Relaxed crystal structures

NdPt (Cmcm), relaxed in PBE:
{"group": "Cmcm", "cell": {"a": 3.927, "b": 10.905, "c": 4.571}, "sites": [["Nd", "4c", 0, 0.1375, 0.25], ["Pt", "4c", 0, 0.4128, 0.25]]}

ZrPt (Cmcm), relaxed in PBE:
{"group": "Cmcm", "cell": {"a": 3.446, "b": 10.419, "c": 4.315}, "sites": [["Zr", "4c", 0, 0.1416, 0.25], ["Pt", "4c", 0, 0.408, 0.25]]}

CePt (Cmcm), relaxed in PBE:
{"group": "Cmcm", "cell": {"a": 3.861, "b": 11.135, "c": 4.408}, "sites": [["Ce", "4c", 0, 0.1367, 0.25], ["Pt", "4c", 0, 0.4055, 0.25]]}

ScPt (Cmcm), relaxed in PBE:
{"group": "Cmcm", "cell": {"a": 3.411, "b": 9.993, "c": 4.432}, "sites": [["Sc", "4c", 0, 0.1391, 0.25], ["Pt", "4c", 0, 0.4103, 0.25]]}

HfRh (Cmcm), relaxed in PBE:
{"group": "Cmcm", "cell": {"a": 3.176, "b": 10.071, "c": 4.477}, "sites": [["Hf", "4c", 0, 0.1416, 0.25], ["Rh", "4c", 0, 0.4075, 0.25]]}

LuAu (Cmcm), relaxed in PBE:
{"group": "Cmcm", "cell": {"a": 3.646, "b": 10.793, "c": 4.635}, "sites": [["Lu", "4c", 0, 0.1401, 0.25], ["Au", "4c", 0, 0.4113, 0.25]]}

YAu (Cmcm), relaxed in PBE:
{"group": "Cmcm", "cell": {"a": 3.757, "b": 10.993, "c": 4.679}, "sites": [["Y", "4c", 0, 0.1387, 0.25], ["Au", "4c", 0, 0.4123, 0.25]]}
